Relaxed structures from a DFT study of NH3 adsorbed on AlN(10-10), with one OH on each top Al and one H on each top N

They can include metastable forms and reference structures, such as a clean host or a free molecule. Learned potentials proposed many of the starting structures, and made any amorphous part.

A slab (Al48H27N49O12), relaxed in r2SCAN+rVV10 with the first 66 atoms held:
136
Lattice="10.556 0 0 -4.6852 8.7729 0 0 0 30" pbc="T T F"
H 3.759 1.331 5
H 6.495 2.793 5.001
H -1.322 4.256 5
H 1.415 5.717 5.001
H 4.154 7.18 5
H -3.665 8.642 5.001
O 1.744 0.235 5.521
O 4.482 1.697 5.521
O 7.219 3.159 5.521
O -0.599 4.622 5.521
O 2.139 6.083 5.521
O 4.877 7.546 5.521
H 8.129 1.276 6.295
H 0.311 2.738 6.295
H 3.049 4.2 6.295
H 5.787 5.662 6.295
H -2.032 7.125 6.295
H 0.706 8.587 6.295
Al 1.382 0.71 7.15
N 8.305 0.917 7.241
Al 4.12 2.172 7.15
N 0.487 2.38 7.241
Al 6.857 3.634 7.15
N 3.225 3.842 7.241
Al -0.961 5.096 7.15
N 5.963 5.304 7.241
Al 1.777 6.558 7.15
N -1.856 6.766 7.241
Al 4.515 8.021 7.15
N 0.882 8.228 7.241
Al 6.636 0.75 8.088
N 3.014 0.944 8.072
Al -1.182 2.212 8.088
N 5.751 2.406 8.072
Al 1.556 3.675 8.088
N 8.489 3.868 8.072
Al 4.293 5.137 8.088
N 0.671 5.33 8.072
Al -3.525 6.599 8.088
N 3.409 6.792 8.072
Al -0.787 8.061 8.088
N -4.409 8.254 8.072
N 6.924 0.212 9.869
Al 2.738 1.462 9.861
N -0.894 1.675 9.868
Al 5.475 2.924 9.861
N 1.844 3.137 9.868
Al -2.343 4.386 9.861
N 4.582 4.599 9.869
Al 0.395 5.848 9.861
N -3.237 6.061 9.869
Al 3.133 7.31 9.861
N -0.499 7.523 9.869
Al -4.685 8.772 9.861
Al 5.278 0.001 10.768
N 1.645 0.212 10.762
Al 8.015 1.463 10.768
N 4.383 1.675 10.762
Al 0.197 2.925 10.768
N 7.121 3.137 10.762
Al 2.935 4.387 10.768
N -0.697 4.599 10.762
Al 5.673 5.849 10.768
N 2.041 6.061 10.762
Al -2.145 7.311 10.768
N 4.778 7.523 10.762
Al 4.106 2.195 12.549
Al 1.367 0.732 12.552
N 8.296 0.946 12.561
N 0.471 2.405 12.562
Al 6.846 3.655 12.553
N 3.213 3.869 12.554
Al -0.975 5.116 12.553
N 5.952 5.331 12.557
Al 1.764 6.581 12.553
N -1.87 6.79 12.557
Al 4.5 8.043 12.553
N 0.868 8.253 12.554
N 3.016 0.942 13.445
N 5.751 2.406 13.446
Al 6.645 0.731 13.453
Al -1.17 2.189 13.476
Al 1.566 3.658 13.452
N -2.064 3.865 13.458
Al 4.305 5.119 13.454
N 0.67 5.331 13.451
Al -3.514 6.58 13.459
N 3.41 6.792 13.455
Al -0.776 8.04 13.455
N 6.146 8.256 13.456
Al 10.543 0.018 15.237
N 6.915 0.213 15.231
Al 2.729 1.488 15.219
Al 5.465 2.941 15.226
N 1.849 3.144 15.233
Al 8.203 4.402 15.238
N 4.584 4.598 15.238
Al 0.384 5.867 15.232
N -3.233 6.06 15.246
Al 3.12 7.337 15.237
N -0.505 7.518 15.244
N -0.894 1.674 15.283
N 1.662 0.194 16.066
N 4.396 1.648 16.071
N 7.13 3.111 16.075
N -0.683 4.573 16.089
N 2.054 6.037 16.078
N 4.794 7.492 16.08
Al 8.007 1.432 16.191
Al 0.226 2.908 16.183
Al 2.95 4.369 16.154
Al 5.685 5.82 16.157
Al -2.139 7.294 16.163
Al 0.599 8.747 16.161
H 1.489 0.555 17.01
H 4.201 1.989 17.019
H 6.934 3.438 17.028
H -0.871 4.907 17.04
H 1.854 6.38 17.025
H 4.668 7.784 17.056
O 8.021 0.936 17.836
O 0.613 2.452 17.814
O 3.162 3.819 17.79
O 5.876 5.268 17.793
O -1.994 6.787 17.822
O 0.766 8.178 17.792
H 1.401 2.888 18.171
H 8.799 0.581 18.299
H 3.882 4.213 18.296
H 6.629 5.61 18.287
H -1.244 7.151 18.309
H 1.496 8.596 18.271
H 0.241 0.826 18.938
H -4.075 7.998 18.864
N 5.732 8.658 19.059
H 5.496 8.54 20.037

A slab (Al48H27N49O12), relaxed in r2SCAN+rVV10 with the first 66 atoms held:
136
Lattice="10.556 0 0 -4.6852 8.7729 0 0 0 30" pbc="T T F"
H 3.759 1.331 5
H 6.495 2.793 5.001
H -1.322 4.256 5
H 1.415 5.717 5.001
H 4.154 7.18 5
H -3.665 8.642 5.001
O 1.744 0.235 5.521
O 4.482 1.697 5.521
O 7.219 3.159 5.521
O -0.599 4.622 5.521
O 2.139 6.083 5.521
O 4.877 7.546 5.521
H 8.129 1.276 6.295
H 0.311 2.738 6.295
H 3.049 4.2 6.295
H 5.787 5.662 6.295
H -2.032 7.125 6.295
H 0.706 8.587 6.295
Al 1.382 0.71 7.15
N 8.305 0.917 7.241
Al 4.12 2.172 7.15
N 0.487 2.38 7.241
Al 6.857 3.634 7.15
N 3.225 3.842 7.241
Al -0.961 5.096 7.15
N 5.963 5.304 7.241
Al 1.777 6.558 7.15
N -1.856 6.766 7.241
Al 4.515 8.021 7.15
N 0.882 8.228 7.241
Al 6.636 0.75 8.088
N 3.014 0.944 8.072
Al -1.182 2.212 8.088
N 5.751 2.406 8.072
Al 1.556 3.675 8.088
N 8.489 3.868 8.072
Al 4.293 5.137 8.088
N 0.671 5.33 8.072
Al -3.525 6.599 8.088
N 3.409 6.792 8.072
Al -0.787 8.061 8.088
N -4.409 8.254 8.072
N 6.924 0.212 9.869
Al 2.738 1.462 9.861
N -0.894 1.675 9.868
Al 5.475 2.924 9.861
N 1.844 3.137 9.868
Al -2.343 4.386 9.861
N 4.582 4.599 9.869
Al 0.395 5.848 9.861
N -3.237 6.061 9.869
Al 3.133 7.31 9.861
N -0.499 7.523 9.869
Al -4.685 8.772 9.861
Al 5.278 0.001 10.768
N 1.645 0.212 10.762
Al 8.015 1.463 10.768
N 4.383 1.675 10.762
Al 0.197 2.925 10.768
N 7.121 3.137 10.762
Al 2.935 4.387 10.768
N -0.697 4.599 10.762
Al 5.673 5.849 10.768
N 2.041 6.061 10.762
Al -2.145 7.311 10.768
N 4.778 7.523 10.762
Al 1.369 0.732 12.55
N 8.29 0.942 12.557
Al 4.107 2.195 12.554
N 0.473 2.404 12.554
Al 6.842 3.656 12.553
N 3.215 3.87 12.56
Al -0.975 5.118 12.551
N 5.947 5.329 12.56
Al 1.765 6.58 12.552
N -1.866 6.792 12.554
Al 4.5 8.041 12.552
N 0.872 8.256 12.557
N 3.016 0.941 13.45
N 0.671 5.331 13.449
N -4.409 8.254 13.448
Al 6.646 0.733 13.462
Al 9.384 2.192 13.456
N 5.75 2.408 13.461
Al 1.564 3.655 13.451
N 8.49 3.866 13.45
Al 4.305 5.116 13.472
Al -3.512 6.581 13.452
N 3.41 6.791 13.456
Al -0.774 8.042 13.454
Al 10.544 0.019 15.226
Al 2.724 1.483 15.228
N 9.657 1.672 15.242
Al 5.464 2.947 15.245
N 1.837 3.131 15.227
Al -2.351 4.405 15.229
Al 0.385 5.869 15.229
N -3.228 6.064 15.232
Al 3.12 7.331 15.235
N -0.495 7.527 15.243
N 6.921 0.216 15.252
N 4.581 4.601 15.275
N 1.659 0.185 16.074
N 4.389 1.657 16.09
N 7.138 3.113 16.089
N -0.68 4.572 16.075
N 2.052 6.04 16.076
N 4.793 7.498 16.076
Al 8.027 1.438 16.172
Al 0.208 2.897 16.162
Al 2.921 4.355 16.176
Al 5.701 5.835 16.174
Al -2.132 7.291 16.156
Al 0.597 8.755 16.168
H 1.456 0.533 17.018
H 4.193 1.994 17.04
H 6.95 3.465 17.035
H -0.873 4.912 17.023
H 1.862 6.365 17.031
H 4.606 7.858 17.019
O 8.237 0.864 17.803
O 0.386 2.316 17.789
O 2.982 3.779 17.803
O 6.07 5.394 17.814
O -1.918 6.732 17.789
O 0.781 8.203 17.805
H 6.896 5.771 18.154
H 8.96 1.274 18.295
H 1.133 2.719 18.253
H -1.202 7.131 18.297
H 1.452 8.647 18.334
H 3.15 4.478 18.469
H 4.605 5.964 19.078
H 3.374 7.05 19.142
N 3.633 6.094 19.365
H 3.592 6.014 20.374

A slab (Al48H27N49O12), relaxed in r2SCAN+rVV10 with the first 66 atoms held:
136
Lattice="10.556 0 0 -4.6852 8.7729 0 0 0 30" pbc="T T F"
H 3.759 1.331 5
H 6.495 2.793 5.001
H -1.322 4.256 5
H 1.415 5.717 5.001
H 4.154 7.18 5
H -3.665 8.642 5.001
O 1.744 0.235 5.521
O 4.482 1.697 5.521
O 7.219 3.159 5.521
O -0.599 4.622 5.521
O 2.139 6.083 5.521
O 4.877 7.546 5.521
H 8.129 1.276 6.295
H 0.311 2.738 6.295
H 3.049 4.2 6.295
H 5.787 5.662 6.295
H -2.032 7.125 6.295
H 0.706 8.587 6.295
Al 1.382 0.71 7.15
N 8.305 0.917 7.241
Al 4.12 2.172 7.15
N 0.487 2.38 7.241
Al 6.857 3.634 7.15
N 3.225 3.842 7.241
Al -0.961 5.096 7.15
N 5.963 5.304 7.241
Al 1.777 6.558 7.15
N -1.856 6.766 7.241
Al 4.515 8.021 7.15
N 0.882 8.228 7.241
Al 6.636 0.75 8.088
N 3.014 0.944 8.072
Al -1.182 2.212 8.088
N 5.751 2.406 8.072
Al 1.556 3.675 8.088
N 8.489 3.868 8.072
Al 4.293 5.137 8.088
N 0.671 5.33 8.072
Al -3.525 6.599 8.088
N 3.409 6.792 8.072
Al -0.787 8.061 8.088
N -4.409 8.254 8.072
N 6.924 0.212 9.869
Al 2.738 1.462 9.861
N -0.894 1.675 9.868
Al 5.475 2.924 9.861
N 1.844 3.137 9.868
Al -2.343 4.386 9.861
N 4.582 4.599 9.869
Al 0.395 5.848 9.861
N -3.237 6.061 9.869
Al 3.133 7.31 9.861
N -0.499 7.523 9.869
Al -4.685 8.772 9.861
Al 5.278 0.001 10.768
N 1.645 0.212 10.762
Al 8.015 1.463 10.768
N 4.383 1.675 10.762
Al 0.197 2.925 10.768
N 7.121 3.137 10.762
Al 2.935 4.387 10.768
N -0.697 4.599 10.762
Al 5.673 5.849 10.768
N 2.041 6.061 10.762
Al -2.145 7.311 10.768
N 4.778 7.523 10.762
Al 1.37 0.732 12.552
N 8.295 0.944 12.554
Al 4.104 2.192 12.552
N 0.477 2.407 12.557
Al 6.844 3.656 12.551
N 3.21 3.867 12.557
Al -0.974 5.119 12.553
N 5.949 5.329 12.553
Al 1.762 6.58 12.553
N -1.865 6.794 12.56
Al 4.501 8.042 12.551
N 0.867 8.254 12.561
N 5.752 2.405 13.448
N -2.064 3.865 13.45
N 3.409 6.79 13.45
N -4.409 8.255 13.449
Al 6.648 0.732 13.452
N 3.015 0.942 13.457
Al -1.169 2.193 13.455
Al 1.566 3.657 13.461
Al 4.303 5.116 13.455
N 0.67 5.333 13.461
Al 7.04 6.579 13.451
Al -0.775 8.04 13.473
Al -0.009 0.019 15.229
N 6.933 0.216 15.233
Al 2.725 1.482 15.235
N -0.889 1.678 15.244
Al 5.464 2.944 15.226
Al 8.2 4.407 15.228
N 4.576 4.596 15.24
Al 0.383 5.87 15.245
N 7.313 6.055 15.227
Al 3.124 7.33 15.228
N 1.841 3.14 15.251
N -0.501 7.526 15.277
N 1.657 0.19 16.077
N 4.397 1.65 16.077
N 7.135 3.109 16.074
N -0.69 4.579 16.09
N 2.057 6.038 16.087
N 4.795 7.495 16.074
Al 8.03 1.443 16.155
Al 0.204 2.906 16.169
Al 2.947 4.364 16.17
Al 5.683 5.82 16.162
Al -2.16 7.277 16.18
Al 0.62 8.76 16.174
H 1.458 0.523 17.028
H 4.209 2.008 17.021
H 6.932 3.458 17.018
H -0.89 4.92 17.038
H 1.871 6.387 17.034
H 4.602 7.835 17.023
O 8.243 0.885 17.789
O 0.402 2.351 17.804
O 3.157 3.799 17.803
O 5.86 5.24 17.788
O -2.103 6.682 17.799
O 0.988 8.322 17.815
H 6.614 5.639 18.246
H 1.815 8.699 18.154
H 8.957 1.283 18.3
H 1.087 2.79 18.32
H 3.882 4.208 18.292
H -1.913 7.342 18.502
H -0.435 8.753 19.158
H 2.972 0.982 19.408
N 3.299 0.03 19.529
H -1.342 8.632 20.526
